Relaxed point defects in Sr3Sc2O5Te (P4/mmm)

Each is one defect in a periodic cell, named by the atoms that it adds and removes. Nearby atoms may have rearranged, and its site needn't be the most stable one. Unless it was free, the lattice is the bulk crystal's, which may come from another functional.

One interstitial Te atom (O40Sc16Sr24Te9, charge -2), loosely relaxed in r2SCAN+rVV10:
89
Lattice="-8.2387 -8.2387 0 8.2387 -8.2387 0 0 -8.2387 11.0945" pbc="T T T"
Sr -1.962 -14.524 0.027
Sr 2.022 -10.191 0.027
O 0.576 -8.183 0.037
Sr 2.03 -6.213 0.046
O -0.109 -3.963 0.008
Sr -1.941 -1.987 0.04
Sc -4.014 -8.231 1.73
Sc -4.05 -12.463 1.929
Sc 0.038 -12.422 1.935
Sc 4.182 -12.243 1.929
O -3.987 -10.344 1.909
Sc 0.026 -8.227 1.889
O 6.226 -8.235 1.939
O -3.99 -6.12 1.913
Sc 0.129 -16.46 1.955
O -0.004 -10.326 2.026
O -6.026 -8.231 2.013
Sc 4.096 -8.232 1.987
Sc 0.034 -4.062 1.955
O 2.11 -12.313 2.097
O -0.008 -6.146 2.102
O 2.111 -4.173 2.091
O 0.089 -2.034 2.086
O 0.081 -14.427 2.2
O -2.008 -8.23 2.203
O -2.01 -12.434 2.254
O 4.154 -10.249 2.304
O 2.048 -8.237 2.281
O 4.158 -6.216 2.313
O -2.016 -4.024 2.261
Sr 2.269 -14.383 3.485
Sr -5.968 -10.329 3.458
Sr -2.026 -10.292 3.582
Sr 2.014 -10.302 3.628
Sr -2.035 -6.175 3.595
Sr 2.019 -6.173 3.642
Sr -1.983 -14.518 3.729
Sr 6.251 -10.183 3.718
Te 0.559 -16.489 4.815
Te 3.826 -8.245 5.215
Te 4.073 -12.438 5.436
Te -4.159 -12.267 5.43
Te -4.027 -8.241 5.433
Te 0.024 -12.321 5.491
Te -0.027 -8.241 5.515
Te 0.023 -4.134 5.461
Te -1.597 -16.473 6.909
Sr 1.868 -18.456 7.341
Sr 1.863 -14.495 7.343
Sr -2.185 -19.205 7.387
Sr 6.171 -14.552 7.371
Sr -6.054 -14.423 7.358
Sr -2.171 -13.751 7.389
Sr 2.173 -10.284 7.378
Sr -2.059 -10.145 7.392
O 3.999 -18.451 8.637
O 3.998 -14.488 8.631
O 0.104 -22.696 8.668
O -6.047 -16.469 8.711
O 1.938 -16.478 8.728
O 0.117 -10.235 8.79
O 2.066 -20.589 8.889
O 2.06 -12.371 8.911
O -2.061 -20.913 8.986
O -3.995 -18.644 8.978
O 6.176 -16.461 9.021
O -3.983 -14.3 8.974
O -2.062 -12.024 8.982
Sc 0.116 -8.212 9.043
O -0.126 -18.64 9.139
Sc -3.852 -16.47 9.113
Sc 3.995 -16.468 9.097
O -0.152 -14.312 9.065
Sc 0.04 -20.703 9.168
Sc 4.075 -12.536 9.176
Sc 0.034 -12.261 9.174
Sc -4.162 -12.169 9.172
Sc -0.164 -16.472 9.289
O -2.035 -16.482 10.14
Sr -2.031 -18.761 11.034
Sr -6.131 -18.333 11.004
O -4.534 -16.463 10.957
O -8.006 -16.396 11.009
Sr -6.101 -14.549 11.024
Sr -2.018 -14.201 11.041
O -0.069 -20.903 11.091
O 4.226 -20.191 11.087
O 3.875 -16.459 11.071
O 4.237 -12.763 11.089

One interstitial Te atom (O40Sc16Sr24Te9, charge -1, atomic moments summing to 0.6 μB), loosely relaxed in r2SCAN+rVV10:
89
Lattice="-8.2387 -8.2387 0 8.2387 -8.2387 0 0 -8.2387 11.0945" pbc="T T T"
Sr 2.008 -10.2 0.029
Sr 2.021 -6.223 0.049
O 0.479 -8.193 0.063
Sc -4.056 -8.227 1.797
Sc 0.123 -16.46 1.912
Sc -4.029 -12.5 1.898
Sc 0.038 -12.385 1.921
Sc 4.212 -12.207 1.903
O -3.999 -10.366 1.895
O -3.997 -6.099 1.913
Sc 0.026 -4.096 1.928
Sc 0.053 -8.226 1.953
Sc 4.133 -8.232 1.974
O 6.256 -8.23 2.003
O 2.119 -4.229 2.045
O 0.122 -2.053 2.036
O 0.121 -14.409 2.147
O 2.126 -12.251 2.055
O 0.014 -10.309 2.1
O -6.051 -8.234 2.112
O -2.01 -8.232 2.068
O 0.012 -6.16 2.171
O -2.001 -12.438 2.27
O 2.092 -8.235 2.332
O -2.005 -4.023 2.304
O 4.188 -10.231 2.389
O 4.186 -6.235 2.397
Sr -5.952 -10.443 3.425
Sr 2.29 -14.268 3.454
Sr -2.024 -10.305 3.579
Sr -2.029 -6.162 3.599
Sr -1.948 -14.5 3.71
Sr 2.06 -10.285 3.686
Sr 6.289 -10.197 3.709
Sr 2.061 -6.183 3.697
Te 0.798 -16.488 4.753
Te -3.976 -8.238 5.363
Te 0 -20.569 5.516
Te 0.001 -12.364 5.521
Te 4.075 -12.419 5.471
Te -4.159 -12.282 5.459
Te -0.009 -8.242 5.523
Te 3.92 -8.237 5.484
Te -1.175 -16.486 6.65
Sr 1.902 -18.459 7.34
Sr 1.895 -14.491 7.341
Sr 6.164 -14.514 7.35
Sr -2.289 -19.013 7.436
Sr -6.131 -14.382 7.384
Sr -2.273 -13.945 7.415
Sr 2.097 -10.325 7.403
Sr -2.07 -10.182 7.36
O 4.021 -18.447 8.622
O 4.017 -14.495 8.613
O -6.117 -16.472 8.724
O 0.056 -22.672 8.756
O 1.963 -16.477 8.761
O -2.093 -20.835 8.92
O 2.041 -20.543 8.924
O 2.031 -12.416 8.941
O -2.093 -12.106 8.887
O 0.063 -10.264 8.863
O -4.103 -18.629 9.028
O 6.17 -16.465 9.017
O -0.171 -14.361 9.029
O -4.088 -14.317 9.009
Sc 0.072 -8.217 9.035
Sc -0.005 -20.636 9.143
O -0.147 -18.589 9.114
Sc -4.015 -16.467 9.131
Sc 4.02 -16.469 9.112
Sc -0.015 -12.325 9.146
Sc 4.064 -12.546 9.177
Sc -4.166 -12.163 9.167
Sc -0.117 -16.468 9.262
O -2.093 -16.479 9.854
Sr -6.162 -18.367 10.992
O -4.558 -16.454 11.005
O -8.006 -16.402 11.002
Sr -6.153 -14.506 11.006
Sr -1.911 -22.717 11.056
O -0.116 -20.798 11.077
O 4.281 -20.113 11.076
Sr -2.031 -18.623 11.059
O 3.874 -16.464 11.086
Sr -2.032 -14.323 11.058
O 4.259 -12.868 11.079
O -0.195 -12.3 11.084
Sr -1.896 -10.25 11.059

One interstitial Sr atom (O40Sc16Sr25Te8, charge +2), loosely relaxed in r2SCAN+rVV10:
89
Lattice="-8.2387 -8.2387 0 8.2387 -8.2387 0 0 -8.2387 11.0945" pbc="T T T"
Sr -2.035 -14.345 0.003
Sr 2.057 -10.437 0.046
Sr -1.949 -10.173 0.016
Sr 6.07 -10.179 0.017
Sr -2.086 -6.105 0.004
O -3.582 -12.144 0.086
Sr -6.178 -10.206 0.098
O -0.537 -3.911 0.084
Sr 2.06 -6.2 0.331
Sc -0.037 -16.537 1.936
Sc -0.042 -12.374 1.878
Sc 4.158 -12.375 1.878
Sc -4.084 -8.298 1.939
Sc 0.071 -8.272 1.919
Sc 4.047 -8.273 1.914
O -0.034 -14.448 2.038
O 2.059 -12.364 1.96
Sc -4.046 -12.327 1.979
O -1.997 -8.278 1.973
O 6.115 -8.278 1.965
O -4.087 -6.21 2.042
Sc -0.073 -4.089 1.98
O 2.06 -4.112 1.98
O 0.04 -6.187 2.073
O 4.078 -6.186 2.072
O 0.052 -10.33 2.2
O 4.066 -10.33 2.196
O -6.18 -8.288 2.208
O -4.078 -10.316 2.292
O -0.044 -2.078 2.289
O -2.019 -12.428 2.395
O 2.059 -8.218 2.405
O -2.101 -4.191 2.391
Sr 2.058 -14.341 3.266
Sr -2.105 -14.485 3.635
Sr -6.181 -10.381 3.633
Sr -2.016 -6.246 3.638
Sr -1.933 -10.391 3.665
Sr 6.048 -10.394 3.661
Sr 2.059 -10.342 3.707
Sr 2.058 -6.169 3.737
Te -0.326 -16.732 5.279
Te -3.796 -8.491 5.286
Te -4.104 -12.429 5.53
Te -0.017 -4.194 5.531
Te 0.109 -12.572 5.599
Te 4.008 -12.571 5.595
Te 0.019 -8.275 5.568
Te 4.1 -8.276 5.568
Sr 2.059 -15.373 6.053
Sr 2.059 -18.68 7.351
Sr -2.033 -18.543 7.373
Sr -6.18 -14.434 7.405
Sr -2.045 -14.422 7.438
Sr 6.165 -14.422 7.437
Sr -2.088 -10.305 7.373
Sr 2.059 -10.235 7.451
Sr 2.061 -13.802 8.133
O 2.058 -16.274 8.252
O -2.03 -20.578 8.711
O -2.091 -12.338 8.712
O -4.053 -18.505 8.763
O 0.089 -18.5 8.809
O 4.028 -18.501 8.811
O -0.068 -10.267 8.764
O -6.179 -16.451 8.877
O -0.023 -22.662 8.969
O 2.059 -20.648 8.993
O -1.971 -16.466 9.007
O 6.089 -16.467 9.01
O -4.1 -14.424 8.964
Sc -0.014 -20.58 9.108
Sc -4.081 -16.494 9.12
Sc 0.091 -16.455 9.131
Sc 4.027 -16.456 9.131
O -0.009 -14.327 9.149
Sc -4.107 -12.343 9.108
Sc -0.039 -8.256 9.12
O 4.129 -14.327 9.152
Sc -0.16 -12.209 9.306
Sc 4.279 -12.207 9.308
O 2.06 -12.056 9.508
Sr -6.181 -14.624 10.897
O -0.268 -20.465 11.047
O -3.851 -12.232 11.047
O -4.258 -16.614 11.07
O 0.414 -16.615 11.058
O 3.691 -16.613 11.056
O 0.142 -8.378 11.069

One interstitial Sr atom (O40Sc16Sr25Te8, charge +1, atomic moments summing to 0.5 μB), loosely relaxed in r2SCAN+rVV10:
89
Lattice="-8.2387 -8.2387 0 8.2387 -8.2387 0 0 -8.2387 11.0945" pbc="T T T"
Sr 2.058 -10.453 0.026
O -3.555 -12.001 0.111
Sr -6.169 -10.187 0.108
O -0.546 -3.852 0.068
Sr 2.106 -6.235 0.314
Sc -0.036 -16.546 1.929
Sc -0.033 -12.394 1.87
Sc 4.163 -12.376 1.886
Sc -4.067 -8.306 1.942
Sc 0.08 -8.274 1.914
Sc 4.051 -8.293 1.924
O 2.062 -12.393 1.965
Sc -4.036 -12.312 1.978
O -1.982 -8.289 1.951
O 6.121 -8.3 1.996
O -4.076 -6.211 2.041
O 4.097 -6.189 2.042
Sc -0.067 -4.082 1.951
O 2.069 -4.113 1.982
O -0.023 -14.463 2.055
O 0.036 -6.183 2.055
O 0.069 -10.342 2.195
O 4.069 -10.342 2.244
O -6.177 -8.293 2.155
O -4.079 -10.319 2.315
O -0.021 -2.081 2.318
O -2.009 -12.449 2.406
O 2.065 -8.215 2.412
O -2.09 -4.183 2.388
Sr 2.062 -14.375 3.3
Sr -2.092 -14.504 3.64
Sr -6.175 -10.37 3.648
Sr -2.004 -6.244 3.623
Sr -1.896 -10.415 3.66
Sr 2.062 -10.357 3.713
Sr 6.078 -10.382 3.678
Sr 2.062 -6.162 3.718
Te -3.757 -8.53 5.149
Te -0.269 -16.708 5.322
Te -4.11 -12.428 5.526
Te -0.017 -4.205 5.535
Te 0.132 -12.568 5.612
Te 4 -12.551 5.583
Te 0.027 -8.269 5.556
Te 4.116 -8.266 5.565
Sr 2.2 -15.381 6.081
Sr -2.119 -10.281 7.346
Sr 2.029 -18.677 7.357
Sr -2.046 -18.556 7.354
Sr 6.109 -14.455 7.398
Sr -6.185 -14.439 7.403
Sr -2.038 -14.422 7.424
Sr 2.055 -10.244 7.447
Sr 2.082 -13.813 8.163
O 2.013 -16.337 8.335
O -2.075 -20.624 8.706
O -4.053 -18.492 8.734
O -2.095 -12.333 8.698
O -0.099 -10.249 8.713
O 0.033 -18.52 8.81
O 4.03 -18.499 8.781
O -0.022 -22.669 8.941
O -6.188 -16.453 8.885
O 2.043 -20.636 8.982
O -1.986 -16.452 8.985
O 6.074 -16.436 9.003
O -4.109 -14.414 8.951
Sc -0.048 -20.601 9.096
Sc -4.083 -16.489 9.113
Sc 0.086 -16.448 9.126
Sc 3.995 -16.422 9.106
Sc -4.11 -12.335 9.096
Sc -0.055 -8.251 9.11
O -0.02 -14.317 9.201
Sc -0.146 -12.192 9.286
Sc 4.241 -12.186 9.358
O 4.023 -14.286 9.504
O 2.046 -11.994 9.489
Sr -6.182 -14.625 10.908
O -0.263 -20.486 11.04
O -3.877 -12.214 11.043
Sr -2.102 -22.577 11.083
Sr -1.907 -18.37 11.079
Sr 6.033 -18.39 11.061
O 0.405 -16.651 11.06
O 3.724 -16.703 11.077
O -4.235 -16.617 11.062
Sr -2.067 -14.33 11.081
O 0.104 -8.403 11.06

One interstitial Sc atom (O40Sc17Sr24Te8, charge +3), loosely relaxed in r2SCAN+rVV10:
89
Lattice="-8.2387 -8.2387 0 8.2387 -8.2387 0 0 -8.2387 11.0945" pbc="T T T"
O -0.248 -12.475 0.009
O -7.803 -8.109 0.044
O -4.536 -8.104 0.04
O 0.093 -8.097 0.028
O 4.015 -8.097 0.028
O -3.874 -4.242 0.009
Sr 2.06 -10.088 0.17
O 2.056 -4.399 1.602
Sc -3.965 -12.488 1.776
Sc -0.16 -4.253 1.774
Sc 0.062 -16.497 1.961
Sc -0.011 -12.366 1.951
Sc 4.128 -12.367 1.95
O -4.145 -10.375 1.977
Sc -4.184 -8.259 1.961
Sc -0.049 -8.213 1.977
Sc 4.165 -8.212 1.977
O 0.018 -2.137 1.973
O 2.059 -12.281 2.093
O -0.029 -10.286 2.117
O 4.147 -10.287 2.113
O -2.163 -8.236 2.112
O 6.28 -8.235 2.108
O 2.058 -8.249 2.191
O 0.121 -14.454 2.288
O -4.242 -6.216 2.29
O -0.066 -6.196 2.324
O 4.182 -6.195 2.321
O -2.027 -12.374 2.354
O -2.096 -4.136 2.358
O -6.179 -8.466 3.045
Sr -6.185 -10.973 3.058
Sr -2.074 -10.3 3.64
Sr 6.19 -10.3 3.639
Sr 2.057 -6.239 3.636
Sr -2.015 -14.402 3.696
Sr 2.058 -10.267 3.665
Sr -2.108 -6.164 3.699
Sr 2.058 -14.199 3.754
Sc 2.064 -17.366 4.87
Te 0.155 -20.301 5.481
Te -4.091 -16.42 5.497
Te -4.279 -12.057 5.476
Te -0.034 -8.184 5.498
Te -0.025 -12.288 5.57
Te 4.14 -12.288 5.571
Te -0.163 -16.279 5.786
Te 4.277 -16.277 5.791
Sr -2.104 -18.465 7.447
Sr -6.181 -14.364 7.366
Sr -2.16 -14.353 7.405
Sr 6.278 -14.353 7.409
Sr 2.057 -10.294 7.354
Sr -2.017 -10.224 7.449
Sr 2.059 -14.329 7.475
Sr 2.06 -18.554 7.729
O -2.02 -20.54 8.674
O -6.18 -16.481 8.67
O -2.103 -12.3 8.667
O -0.054 -14.399 8.787
O 4.171 -14.399 8.792
O 0.041 -22.624 8.866
O 2.058 -16.411 8.93
O -4.162 -14.385 8.86
O -4.16 -18.523 8.991
O -0.041 -18.495 9.014
O 4.159 -18.495 9.016
O 0.037 -10.285 8.995
O 2.059 -20.578 9.05
O -2.123 -16.427 9.068
O 6.24 -16.425 9.077
Sc -0.077 -12.38 9.095
O 2.057 -12.364 9.097
Sc 4.191 -12.379 9.093
Sc -0.026 -20.57 9.165
Sc -4.196 -16.442 9.171
Sc -0.034 -16.419 9.166
Sc 4.152 -16.419 9.167
Sc -4.094 -12.333 9.164
Sc 0.076 -8.203 9.177
Sr 2.059 -10.319 10.778
Sr 2.06 -22.508 11.006
O -3.591 -20.766 10.994
Sr -2.161 -14.506 11.018
Sr 2.058 -14.528 11.028
Sr 6.272 -14.494 11.014
O -0.539 -12.535 10.993
Sr -2.011 -18.623 11.057
Sr -2.112 -10.385 11.062

One interstitial Sc atom (O40Sc17Sr24Te8, charge +2, atomic moments summing to 0.7 μB), loosely relaxed in r2SCAN+rVV10:
89
Lattice="-8.2387 -8.2387 0 8.2387 -8.2387 0 0 -8.2387 11.0945" pbc="T T T"
O -0.268 -12.432 0.015
O -4.518 -8.075 0.003
O 0.135 -8.104 0.01
O 3.969 -8.1 0.019
Sr 2.06 -10.077 0.109
O -7.768 -8.116 0.063
O 2.029 -4.373 1.724
Sc -4.037 -12.464 1.826
Sc -0.142 -4.253 1.793
Sc -0.031 -12.341 1.95
Sc 4.137 -12.349 1.923
O -4.228 -10.362 1.946
Sc -4.185 -8.243 1.916
Sc 0.07 -16.479 1.974
Sc -0.048 -8.222 1.959
Sc 4.153 -8.211 1.969
O -0.002 -2.126 1.959
O 2.055 -12.275 2.066
O -0.033 -10.281 2.147
O 4.15 -10.279 2.129
O -2.159 -8.251 2.086
O 6.266 -8.222 2.084
O 2.053 -8.254 2.201
O 0.081 -14.422 2.269
O -2.061 -12.349 2.335
O -4.212 -6.186 2.257
O -0.077 -6.209 2.309
O 4.165 -6.196 2.334
O -2.093 -4.119 2.343
O -6.15 -8.344 2.885
Sr -6.297 -10.922 3.24
Sr -2.094 -10.285 3.646
Sr -2.025 -14.401 3.701
Sr 2.052 -14.15 3.705
Sr 2.059 -10.265 3.664
Sr 6.196 -10.295 3.658
Sr -2.094 -6.152 3.703
Sr 2.039 -6.247 3.654
Sc 2.348 -17.176 4.745
Te 0.008 -20.539 5.542
Te -4.103 -16.428 5.517
Te -4.27 -12.094 5.496
Te 0.005 -8.244 5.521
Te -0.032 -12.309 5.559
Te 4.1 -12.279 5.579
Te -0.12 -16.443 5.699
Te 4.481 -16.207 5.853
Sr -2.106 -18.491 7.446
Sr -6.188 -14.371 7.369
Sr -2.126 -14.385 7.382
Sr 2.046 -14.366 7.441
Sr 2.045 -10.31 7.379
Sr 6.324 -14.333 7.459
Sr -1.997 -10.237 7.463
Sr 2.024 -18.563 7.619
O -6.181 -16.485 8.669
O -2.088 -12.321 8.672
O -2.036 -20.534 8.759
O -4.155 -14.383 8.847
O -0.044 -14.414 8.773
O 4.159 -14.408 8.781
O 0.062 -22.628 8.935
O 2.06 -16.439 8.888
O 2.06 -20.564 9.049
O -4.161 -18.532 9.026
O -0.037 -18.501 8.993
O 4.153 -18.494 8.956
O 0.032 -10.296 9.033
Sc -4.192 -16.441 9.143
O -2.116 -16.438 9.054
Sc -0.025 -16.433 9.149
O 6.248 -16.434 9.141
Sc -0.066 -12.394 9.1
O 2.047 -12.381 9.092
Sc 4.16 -12.397 9.101
Sc -4.09 -12.324 9.134
Sc -0.017 -20.562 9.174
Sc 4.151 -16.428 9.155
Sc 0.083 -8.212 9.212
Sr 2.089 -10.316 10.867
Sr 2.058 -22.509 10.998
O -3.716 -20.809 11.023
Sr -2.068 -18.663 11.039
Sr -2.161 -14.499 11.01
Sr 2.059 -14.491 11.039
O -0.487 -12.57 11.003
Sr 6.246 -14.474 11.059
O -3.857 -12.444 11.079
Sr -2.062 -10.381 11.082

O in place of one Sr atom (O41Sc16Sr23Te8, charge -2), loosely relaxed in r2SCAN+rVV10:
88
Lattice="-8.2387 -8.2387 0 8.2387 -8.2387 0 0 -8.2387 11.0945" pbc="T T T"
O -0.168 -11.863 0.015
Sr 1.967 -10.386 0.016
O 0.006 -8.454 0.011
O -3.863 -8.248 0.036
O 4.101 -7.997 0.002
O 4.107 -4.369 0
O -3.854 -4.123 0.036
O -0.003 -3.917 0.012
Sr 1.967 -1.984 0.021
O -0.164 -0.505 0.014
Sr -2.057 -10.211 0.098
Sr -2.106 -6.185 0.077
Sr -2.05 -2.16 0.106
Sr -5.888 -6.182 0.234
O 0.012 -14.422 1.153
O 2.097 -12.228 1.822
O -6.142 -8.381 1.823
Sc 0.035 -16.483 1.943
Sc 0.035 -12.359 1.943
Sc -4.113 -12.401 1.971
Sc 4.138 -12.369 2.018
Sc 0.026 -8.276 1.987
Sc -4.102 -8.241 2.019
Sc 4.125 -8.207 1.972
O -3.954 -6.186 1.99
Sc 0.024 -4.094 1.987
O -0.005 -6.185 2.115
O -2.036 -12.441 2.249
O -4.045 -10.34 2.201
O 4.193 -10.269 2.2
O 6.201 -8.166 2.246
O -2.015 -8.289 2.285
O 2.075 -8.275 2.273
O -2.016 -4.081 2.293
O 2.074 -4.096 2.27
O 0.015 -10.325 2.381
O 4.112 -6.185 2.393
O 0.011 -2.043 2.379
O 0.179 -14.421 2.656
Sr -6.149 -10.261 3.687
Sr -2.035 -10.348 3.739
Sr 2.091 -10.347 3.693
Sr 6.199 -10.256 3.739
Sr -2.056 -6.187 3.68
Sr 2.045 -6.187 3.712
Sr -2.072 -14.424 3.793
Te 4.141 -12.348 5.505
Te -4.097 -8.265 5.502
Te -4.147 -16.465 5.643
Te -0.005 -16.506 5.598
Te -8.205 -12.39 5.581
Te -4.152 -12.376 5.643
Te -0.01 -12.343 5.602
Te 0.037 -8.214 5.583
Sr 2.069 -14.423 7.201
Sr -2.061 -18.559 7.405
Sr 2.071 -18.543 7.423
Sr 6.2 -14.425 7.402
Sr -2.059 -10.282 7.406
Sr 2.071 -10.297 7.417
Sr -2.038 -14.424 7.46
Sr -6.204 -14.425 7.575
O 0.021 -18.544 8.744
O 0.021 -10.301 8.743
O 4.101 -14.422 8.764
O -2.043 -12.344 8.849
O -2.075 -20.626 8.868
O -4.126 -18.561 8.948
O 4.113 -18.523 8.948
O -2.045 -16.503 8.855
O 6.164 -16.459 8.87
O 2.059 -16.441 8.873
O 2.059 -12.402 8.873
O -4.099 -14.423 8.971
O 0.006 -14.422 9.043
O -0.041 -22.661 9.061
O 2.065 -20.585 9.068
O -6.175 -16.502 9.064
Sc 0.002 -16.511 9.118
Sc 4.111 -16.466 9.124
Sc 4.11 -12.377 9.123
Sc 0.002 -12.333 9.119
Sc -0.031 -20.565 9.224
Sc -4.086 -16.501 9.184
Sc -4.082 -12.345 9.185
Sc -0.03 -8.28 9.221
Sr 2.057 -14.423 10.881
Sr 6.029 -14.421 11.027

O in place of one Sr atom (O41Sc16Sr23Te8, charge -4), loosely relaxed in r2SCAN+rVV10:
88
Lattice="-8.2387 -8.2387 0 8.2387 -8.2387 0 0 -8.2387 11.0945" pbc="T T T"
Sr -2.114 -6.115 0.005
Sc 0.074 -16.177 1.57
Sc 0.072 -12.46 1.851
Sc 4.136 -12.366 1.919
Sc -4.111 -8.203 1.896
Sc -4.129 -12.35 1.974
Sc -0.031 -8.321 1.993
Sc 4.107 -8.258 1.956
O 6.208 -8.167 2.019
Sc -0.028 -4.058 1.997
O -2.046 -12.391 2.1
O 0.011 -6.213 2.05
O -4.113 -10.296 2.182
O 4.158 -10.291 2.237
O 2.045 -8.277 2.212
O -6.144 -8.224 2.196
O 4.099 -6.185 2.215
O 2.053 -4.128 2.155
O 2.111 -12.304 2.258
O -2.046 -8.28 2.337
O -3.986 -6.17 2.263
O -2.052 -4.113 2.311
O 0.008 -10.362 2.351
O -0.002 -2.082 2.367
O 0.04 -14.347 2.633
Sr -6.222 -10.21 3.633
Sr 6.249 -10.207 3.642
Sr 2.038 -6.189 3.635
Sr -2.037 -14.434 3.672
Sr 2.135 -14.422 3.657
Sr -2.044 -10.356 3.677
Sr 2.067 -10.338 3.706
Sr -2.023 -6.184 3.693
Te 0.034 -8.232 5.432
Te 0.032 -4.123 5.446
Te -4.117 -12.352 5.463
Te 4.136 -8.237 5.49
Te 0.034 -16.469 5.649
Te 4.135 -16.475 5.594
Te 0.031 -12.356 5.641
Te 4.127 -12.351 5.62
Sr -2.043 -18.593 7.404
Sr 2.07 -18.575 7.372
Sr -6.106 -14.424 7.422
Sr -2.019 -14.421 7.388
Sr 2.04 -14.424 7.442
Sr 6.204 -14.433 7.408
Sr -1.99 -10.204 7.439
Sr 2.015 -10.206 7.447
O 0.045 -22.589 8.445
O 0.012 -18.6 8.731
O -2.045 -16.518 8.744
O -0.002 -10.32 8.717
O 2.111 -20.543 8.819
O 4.156 -18.529 8.847
O -3.988 -14.408 8.809
O -2.051 -12.349 8.769
O -4.116 -18.531 8.896
O -6.144 -16.462 8.889
O 2.046 -16.515 8.87
O 4.097 -14.422 8.868
O 2.053 -12.363 8.926
O -2.046 -20.629 8.976
O 0.016 -14.45 9.029
Sc -0.03 -16.558 9.089
Sc 4.109 -16.496 9.129
O 6.207 -16.406 9.064
Sc -0.027 -12.296 9.087
Sc 4.111 -12.346 9.105
Sc 0.072 -20.701 9.227
Sc -4.108 -16.439 9.185
Sc -4.101 -12.369 9.16
Sc 0.075 -7.941 9.514
O -0.191 -23.127 11.091
O 0.054 -20.062 11.086
Sr -2.031 -18.607 11.093
Sr 1.977 -18.485 11.078
O 0 -16.7 11.088
O -3.694 -16.514 11.088
O 3.962 -16.441 11.089
Sr 1.836 -14.408 11.087
Sr 5.761 -14.418 11.087
O 4.07 -12.383 11.086
O -3.774 -12.284 11.087
O -0.052 -12.307 11.09
Sr 2.066 -10.461 11.085
Sr -1.962 -10.295 11.089
O 0.146 -9.179 11.09

O in place of one Sr atom (O41Sc16Sr23Te8, charge -3, atomic moments summing to 0.8 μB), loosely relaxed in r2SCAN+rVV10:
88
Lattice="-8.2387 -8.2387 0 8.2387 -8.2387 0 0 -8.2387 11.0945" pbc="T T T"
O -0.148 -11.835 0.003
O 0.003 -8.457 0.014
O -3.817 -8.243 0.043
O 4.048 -7.994 0.009
O 4.047 -4.376 0.009
O -3.818 -4.125 0.042
O 0.005 -3.913 0.015
O -0.149 -0.533 0.003
Sr 1.912 -10.402 0.067
Sr -2.066 -6.184 0.082
Sr 1.912 -1.965 0.065
Sr 6.226 -10.354 0.185
Sr -2.015 -10.255 0.184
Sr -5.849 -6.184 0.192
O 0.038 -14.422 0.828
O 2.116 -12.258 1.815
O -6.124 -8.35 1.815
Sc 0.058 -16.272 1.898
Sc 0.057 -12.57 1.898
Sc -4.132 -12.401 1.977
Sc 4.154 -12.373 2.02
Sc 0.025 -8.303 2
Sc -4.085 -8.235 2.021
Sc 4.108 -8.207 1.976
O -3.905 -6.185 1.997
Sc 0.026 -4.065 2
O -0.002 -6.185 2.089
O -2.047 -12.462 2.197
O -4.042 -10.34 2.201
O 4.197 -10.269 2.201
O 6.193 -8.145 2.198
O 0.015 -10.36 2.337
O -2.004 -8.309 2.31
O 2.065 -8.29 2.292
O -2.004 -4.061 2.312
O 2.065 -4.078 2.293
O 0.016 -2.008 2.337
O 4.078 -6.185 2.392
O 0.176 -14.422 2.963
Sr -2.007 -10.39 3.727
Sr 2.059 -10.398 3.671
Sr -6.179 -10.21 3.674
Sr 6.232 -10.218 3.728
Sr -2.04 -6.186 3.679
Sr 2.026 -6.185 3.709
Sr -2.095 -14.422 3.804
Te 4.153 -12.334 5.489
Te -4.086 -8.276 5.49
Te -4.156 -16.487 5.634
Te -8.209 -12.371 5.555
Te -4.156 -12.358 5.635
Te 0.026 -8.237 5.558
Te -0.036 -16.526 5.663
Te -0.029 -12.321 5.665
Sr 2.074 -14.423 7.21
Sr -2.063 -18.58 7.421
Sr 2.069 -18.555 7.433
Sr 6.192 -14.424 7.396
Sr -2.063 -10.266 7.419
Sr 2.07 -10.291 7.431
Sr -2.045 -14.421 7.471
Sr -6.184 -14.422 7.56
O 0.023 -18.563 8.745
O 0.023 -10.283 8.741
O -2.044 -16.508 8.829
O 4.09 -14.422 8.757
O -2.042 -12.336 8.831
O -0.033 -22.663 8.886
O -2.086 -20.64 8.895
O -4.131 -18.565 8.927
O 4.109 -18.519 8.926
O 2.049 -16.44 8.857
O 6.153 -16.446 8.894
O 2.049 -12.407 8.853
O -4.083 -14.422 8.976
O 2.077 -20.599 9.082
O -6.161 -16.485 9.079
Sc -0.005 -16.525 9.115
Sc 4.096 -16.465 9.137
O -0.015 -14.423 9.084
Sc 4.096 -12.381 9.137
Sc -0.003 -12.321 9.115
Sc -0.027 -20.593 9.235
Sc -4.069 -16.511 9.201
Sc -4.068 -12.333 9.199
Sc -0.027 -8.254 9.235
Sr 2.017 -14.424 10.904
Sr 6.007 -14.423 11.049
